Relaxed point defects in Na2CdGe2Se6 (Cc)

Each is one defect in a periodic cell, named by the atoms that it adds and removes. Nearby atoms may have rearranged, and its site needn't be the most stable one. Unless it was free, the lattice is the bulk crystal's, which may come from another functional.

One interstitial Ag atom (AgCd6Ge12Na12Se36), relaxed in r2SCAN+rVV10 with the lattice free:
67
Lattice="-11.3135 -6.6161 -0.0138 22.6476 -0.0383 0.0673 5.7427 -0.0454 12.0103" pbc="T T T"
Ge 4.13 -1.983 0.094
Ge 11.655 -1.905 0.144
Na 7.474 -0.027 0.072
Ge 19.259 -1.883 0.156
Se 6.628 -6.575 0.777
Se 2.768 -0.126 0.813
Se 10.309 -0.055 0.877
Na 15.474 -4.151 1.199
Na 0.54 -4.02 1.497
Se 5.902 -2.184 1.586
Se 13.453 -2.103 1.607
Se -1.634 -2.033 1.606
Na 8.212 -4.045 1.692
Ge 2.216 -0.387 3.148
Ge 17.312 -0.336 3.08
Ge 9.764 -0.381 3.209
Se -3.625 -5.928 3.291
Se 3.925 -5.928 3.291
Se 11.516 -5.902 3.33
Cd -3.001 -3.388 3.43
Cd 4.47 -3.36 3.484
Cd 12.113 -3.354 3.508
Se 17.076 -2.642 3.47
Se 1.966 -2.586 3.815
Se 9.609 -2.58 3.923
Se -7.183 -5.771 4.047
Se 0.316 -5.702 4.11
Se 7.905 -5.885 4.151
Se 5.779 -2.854 5.735
Se 13.386 -2.882 5.806
Se -1.89 -2.83 5.766
Na 2.681 -6.568 6.009
Ag 16.45 -2.378 5.951
Na 6.653 -0.074 6.03
Ge 14.533 -4.905 6.114
Ge 6.977 -4.821 6.084
Ge -0.579 -4.737 6.113
Na 21.763 -0.138 6.051
Se -1.863 -6.617 6.869
Se 5.482 -6.564 6.888
Se 24.591 -0.16 6.893
Na 10.931 -2.685 7.468
Se 8.732 -4.672 7.599
Se 1.231 -4.487 7.553
Se 16.353 -4.482 7.572
Na 3.545 -2.676 7.589
Na 18.863 -2.673 7.966
Ge -2.437 -6.368 9.217
Ge 12.631 -6.382 9.204
Ge 5.021 -6.327 9.281
Se 21.873 -0.866 9.32
Se 6.783 -0.81 9.257
Se 14.271 -0.811 9.347
Cd 7.362 -3.369 9.481
Cd -0.108 -3.348 9.52
Cd 14.876 -3.351 9.553
Se 12.374 -4.142 9.743
Se 4.846 -4.094 9.885
Se 20.062 -4.217 10.073
Se 10.764 -1.044 10.111
Se 25.879 -0.98 10.154
Se 18.297 -0.91 10.194
Se 1.14 -3.854 11.785
Se 8.599 -3.944 11.756
Se 16.162 -3.9 11.797
Na 9.52 -6.678 12.018
Na 17.044 -6.685 12.019

One interstitial Li atom (Cd6Ge12LiNa12Se36), relaxed in r2SCAN+rVV10 with the lattice free:
67
Lattice="-11.2994 -6.5939 -0.0212 22.6402 -0.0732 0.0709 5.7406 -0.0442 12.0013" pbc="T T T"
Na 11.343 -6.633 0.063
Ge 11.683 -1.98 0.141
Ge 4.17 -1.877 0.148
Na 15.055 -0.062 0.081
Ge 19.225 -1.939 0.188
Se -8.455 -6.558 0.774
Se 10.334 -0.113 0.856
Se 17.882 -0.087 0.926
Na 0.475 -4.097 1.328
Na 8.109 -4.038 1.558
Se 13.454 -2.183 1.634
Se -1.609 -2.067 1.57
Na 15.751 -4.051 1.704
Se 5.928 -2.065 1.659
Ge 2.233 -0.32 3.094
Ge 9.779 -0.405 3.186
Se -3.549 -5.852 3.314
Se 3.957 -5.943 3.341
Ge 17.336 -0.407 3.26
Se 11.494 -5.961 3.353
Cd 4.555 -3.399 3.498
Cd 12.031 -3.389 3.516
Cd -2.959 -3.302 3.462
Se 2.004 -2.596 3.581
Se 9.53 -2.603 3.853
Se 17.183 -2.61 3.963
Se -7.156 -5.794 4.098
Se 0.405 -5.8 4.096
Se 7.906 -5.715 4.163
Se -1.641 -2.816 5.746
Se 13.313 -2.918 5.793
Se 5.713 -2.824 5.802
Li 0.989 -2.317 5.852
Na 6.668 -0.083 6.033
Na 10.289 -6.467 6.117
Ge -0.53 -4.868 6.081
Ge 14.556 -4.858 6.123
Na 14.211 -0.126 6.094
Ge 7.001 -4.739 6.159
Se 5.718 -6.624 6.9
Se 9.495 -0.112 6.885
Se 24.481 -0.11 6.929
Se 1.316 -4.377 7.461
Na 18.536 -2.686 7.511
Se 16.313 -4.666 7.632
Se 8.79 -4.468 7.622
Na 11.088 -2.652 7.638
Na 3.764 -2.587 7.876
Ge 5.12 -6.356 9.238
Ge -2.442 -6.321 9.198
Ge 12.609 -6.363 9.269
Se 6.778 -0.815 9.306
Se 14.332 -0.831 9.293
Se 21.846 -0.869 9.351
Cd 14.926 -3.384 9.514
Cd -0.15 -3.337 9.484
Cd 7.42 -3.339 9.582
Se 19.971 -4.146 9.792
Se 12.41 -4.131 9.865
Se 4.94 -4.166 10.005
Se 10.791 -0.959 10.145
Se 18.312 -1.049 10.145
Se 25.863 -0.946 10.232
Se 1.084 -3.856 11.763
Se 8.693 -3.879 11.826
Se 16.153 -3.944 11.797
Na 1.968 -6.641 11.985

One interstitial N atom (Cd6Ge12NNa12Se36, net moment 1 μB), relaxed in r2SCAN+rVV10 with the lattice free:
67
Lattice="0.0525 -13.0716 0.0606 11.4587 19.5618 -0.0866 5.8179 -0.0777 11.9319" pbc="T T T"
Na 0.087 0.055 0.05
Na 7.754 13.055 -0.019
Ge 0.426 -8.41 0.085
Na 3.804 -6.43 0.143
Ge 7.984 4.647 0.093
Ge 4.184 -1.793 0.223
Se 10.634 13.072 0.723
Se 6.613 6.493 0.814
Se 2.914 0.133 0.971
Na 8.27 9.001 1.385
Se 6.07 -2.169 1.524
Se 9.801 4.514 1.537
Se 2.197 -8.668 1.575
Na 4.501 2.595 1.556
Na 12.056 15.725 1.65
Ge 10.017 12.697 3.006
Se 8.047 0.736 3.141
Ge 6.062 6.172 3.126
Ge 2.186 -0.184 3.24
Se 11.556 7.18 3.223
Se 4.06 -5.817 3.319
Cd 12.176 9.733 3.364
Cd 4.655 -3.234 3.496
Cd 8.464 3.3 3.467
Se 9.673 10.522 3.644
Se 5.914 3.973 3.839
Se 2.167 -2.402 3.896
Se 5.129 0.538 3.891
Se 7.949 7.377 4.066
Se 11.859 13.871 4.063
N 3.384 0.884 4.285
Se 13.366 10.148 5.696
Se 5.871 -2.785 5.808
Se 9.633 3.647 5.813
Ge 3.059 -11.424 6.044
Na 10.43 6.441 5.955
Na 14.37 12.894 5.951
Ge 7.102 -4.736 6.128
Na 6.908 -0.08 6.131
Ge 10.954 1.744 6.106
Se 5.765 -6.621 6.8
Se 9.695 -0.179 6.822
Se 13.217 6.31 6.799
Se 4.887 1.826 7.353
Na 7.19 3.786 7.447
Na 14.958 16.948 7.432
Se 8.841 8.507 7.543
Se 12.696 15.052 7.5
Na 11.163 10.35 7.593
Ge 5.198 -6.296 9.108
Ge 9.033 0.233 9.112
Ge 12.764 6.745 9.116
Se 14.6 12.194 9.143
Se 6.949 -0.78 9.238
Se 10.692 5.732 9.32
Cd 15.155 9.621 9.268
Cd 11.311 3.186 9.44
Cd 7.486 -3.342 9.492
Se 8.789 2.432 9.709
Se 4.967 -4.107 9.776
Se 12.64 8.942 9.781
Se 7.112 -7.489 10.022
Se 14.685 5.579 10.045
Se 10.889 -0.919 10.15
Se 16.415 9.166 11.569
Se 12.584 2.615 11.694
Se 8.659 -3.753 11.834

One interstitial Be atom (BeCd6Ge12Na12Se36), relaxed in r2SCAN+rVV10 with the lattice free:
67
Lattice="11.1254 -6.6911 0.004 22.267 0.0301 0.099 5.6613 0.0898 12.0577" pbc="T T T"
Na 18.308 -6.584 0.127
Na 11.411 -6.468 0.145
Ge 3.5 -1.665 0.109
Ge 11.417 -1.872 0.233
Ge 18.94 -1.808 0.2
Se 21.21 -6.665 0.865
Se 28.789 -6.583 0.964
Se 14.232 -5.95 0.956
Se 5.813 -2.552 1.06
Na 23.038 -4.148 1.257
Se 20.8 -2.101 1.561
Se 13.153 -1.955 1.777
Na 8.205 -3.889 1.951
Na 15.548 -3.701 2.012
Ge 2.323 0.006 3.048
Ge 9.625 -0.186 3.205
Se 18.679 -5.818 3.296
Cd 26.742 -3.306 3.348
Ge 17.071 -0.184 3.286
Se 11.313 -5.814 3.388
Se 24.325 -2.259 3.442
Se 26.131 -5.871 3.465
Cd 19.395 -3.277 3.476
Cd 11.846 -3.277 3.67
Se 22.616 -5.625 4.128
Se 16.963 -2.352 4.055
Se 9.416 -2.313 4.063
Se 15.262 -5.664 4.343
Se 30.07 -5.699 4.261
Se 27.825 -2.774 5.757
Se 20.525 -2.744 5.807
Se 13.127 -2.755 5.938
Na 6.492 -0.048 6.01
Na 21.347 0.025 6.126
Ge 21.734 -4.691 6.158
Ge 29.151 -4.641 6.202
Na 13.989 0.046 6.165
Ge 14.323 -4.715 6.311
Se 20.379 -6.559 6.861
Se 27.927 -6.565 7.003
Se 35.257 -6.593 6.994
Se 31.047 -4.379 7.51
Na 18.18 -2.611 7.495
Se 23.534 -4.491 7.627
Na 10.796 -2.313 7.608
Na 25.786 -2.554 7.836
Se 16.05 -4.565 7.859
Ge 19.906 -6.3 9.211
Ge 34.638 -6.366 9.28
Ge 27.324 -6.295 9.312
Se 21.499 -0.788 9.294
Se 14.102 -0.624 9.414
Se 6.854 -0.905 9.522
Cd 22.106 -3.362 9.559
Cd 29.831 -3.467 9.669
Cd 14.723 -3.155 9.692
Se 12.134 -4.103 9.763
Se 19.567 -4.086 9.777
Se 27.248 -4.101 10.024
Se 17.954 -0.994 10.207
Se 10.598 -0.713 10.237
Se 25.45 -0.697 10.268
Se 31.127 -4.5 11.7
Be 33.153 -3.903 11.706
Se 15.846 -3.747 11.993
Se 23.231 -3.587 11.965
Na 20.59 -0.51 12.018

One interstitial Fe atom (Cd6FeGe12Na12Se36, net moment 4 μB), relaxed in r2SCAN+rVV10 with the lattice free:
67
Lattice="11.1375 -6.6636 -0.0477 22.3013 0.0517 0.0217 5.6276 0.1189 12.0767" pbc="T T T"
Na 25.716 -6.507 0.047
Na 18.858 -6.431 0.044
Ge 4.059 -1.791 0.096
Ge 10.979 -1.722 0.107
Ge 18.823 -1.863 0.203
Se 13.873 -6.502 0.832
Se 17.467 0.019 0.842
Se 21.656 -5.957 0.88
Na 8.071 -4.154 1.196
Se 13.238 -2.432 1.236
Se 5.884 -2.052 1.507
Se 20.568 -1.901 1.742
Na 22.923 -3.678 1.946
Na 15.67 -3.815 1.984
Ge 9.725 0.012 3.031
Se 26.107 -5.767 3.234
Ge 2.151 -0.159 3.245
Ge 17.039 -0.165 3.198
Se 18.734 -5.757 3.319
Se 33.534 -5.778 3.435
Cd 11.863 -3.264 3.369
Cd 26.799 -3.225 3.428
Se 9.429 -2.271 3.37
Cd 19.289 -3.232 3.641
Se 24.359 -2.298 3.96
Se 30.037 -5.566 4.061
Se 16.859 -2.279 4.094
Se 15.187 -5.682 4.164
Se 22.696 -5.624 4.253
Se 12.983 -2.763 5.746
Se 27.926 -2.707 5.763
Se 20.548 -2.767 5.927
Na 6.526 -0.004 6.016
Na 13.923 -0.006 6.011
Ge 14.29 -4.653 6.138
Ge 29.155 -4.647 6.098
Ge 21.77 -4.721 6.247
Na 21.397 0.036 6.173
Se 27.82 -6.52 6.824
Se 9.337 -0.003 6.838
Se 35.352 -6.525 6.934
Se 16.185 -4.424 7.454
Se 30.972 -4.441 7.547
Na 25.608 -2.588 7.487
Na 18.202 -2.325 7.589
Se 23.485 -4.554 7.812
Na 10.938 -2.576 7.796
Ge 19.842 -6.359 9.063
Se 6.675 -0.797 9.15
Ge 27.357 -6.278 9.183
Ge 34.742 -6.251 9.242
Se 21.512 -0.607 9.399
Cd 29.54 -3.317 9.466
Se 14.283 -0.898 9.528
Cd 14.976 -3.489 9.617
Cd 22.108 -3.157 9.631
Se 19.539 -4.116 9.7
Se 27.014 -4.06 9.746
Se 12.374 -4.114 9.947
Se 25.345 -0.992 10.19
Se 10.603 -0.692 10.204
Se 18.031 -0.74 10.247
Se 16.124 -4.561 11.723
Fe 18.461 -4.302 11.942
Se 30.58 -3.463 11.925
Na 27.962 -0.587 11.853
Se 23.21 -3.703 11.972

One interstitial F atom (Cd6FGe12Na12Se36, net moment 1 μB), relaxed in r2SCAN+rVV10 with the lattice free:
67
Lattice="-0.0177 -12.9904 0.0689 11.51 -19.469 0.1896 5.9085 -0.0526 12.1144" pbc="T T T"
Na 3.851 -6.521 0.118
Ge 8 -21.362 0.221
Ge 4.189 -14.794 0.242
Ge 0.44 -8.286 0.221
Na 11.5 -19.472 0.286
Se 6.728 -19.444 0.928
Se 2.817 -12.969 0.998
Se 10.535 -25.942 1.141
Na 4.394 -10.438 1.642
Se 9.81 -21.62 1.673
Na 8.318 -16.868 1.677
Se 6.038 -14.932 1.652
Se 2.145 -8.552 1.786
Na 12.222 -23.455 1.948
Ge 6.125 -19.813 3.23
Ge 2.306 -13.323 3.318
Se 4.111 -5.709 3.291
Ge 9.913 -26.342 3.411
Se 7.859 -12.313 3.427
Cd 8.387 -22.737 3.62
Se 11.732 -18.833 3.57
Cd 4.777 -16.179 3.605
Cd 12.243 -29.248 3.842
Se 5.878 -9.003 3.811
Se 2.23 -2.532 3.943
Se 9.731 -15.537 4.016
Se 8.053 -18.693 4.196
Se 4.181 -12.114 4.262
Se 11.729 -25.126 4.456
Se 5.96 -15.766 5.942
Se 9.429 -22.278 6.016
Na 2.97 -6.32 6.024
Se 13.571 -28.631 6.063
Na 6.737 -12.973 6.122
Ge 7.217 -17.705 6.202
Ge 3.302 -11.092 6.246
Na 10.668 -19.682 6.275
Ge 10.709 -24.186 6.404
Se 5.997 -6.685 6.849
Se 13.466 -19.418 7.091
Se 9.478 -13.114 7.066
Na 14.746 -22.089 7.246
Se 9.079 -17.487 7.595
Se 5.135 -10.935 7.674
F 3.879 -4.649 7.682
Se 12.492 -23.932 7.832
Na 11.381 -15.555 7.872
Na 7.413 -9.047 7.997
Ge 4.768 -5.877 8.694
Ge 12.972 -19.209 9.433
Ge 8.974 -12.726 9.386
Se 14.536 -26.728 9.454
Se 10.846 -20.148 9.541
Cd 7.867 -16.312 9.594
Se 6.95 -13.857 9.566
Cd 15.352 -29.222 9.846
Cd 11.255 -22.725 9.807
Se 8.771 -10.543 10.128
Se 12.854 -17.02 10.151
Se 14.801 -20.56 10.283
Se 10.916 -13.843 10.342
Se 5.681 -4.595 10.367
Se 7.284 -7.267 10.461
Se 12.583 -23.308 12.033
Se 8.864 -16.788 12.018
Se 16.564 -29.725 12.127
Na 13.666 -25.968 12.293
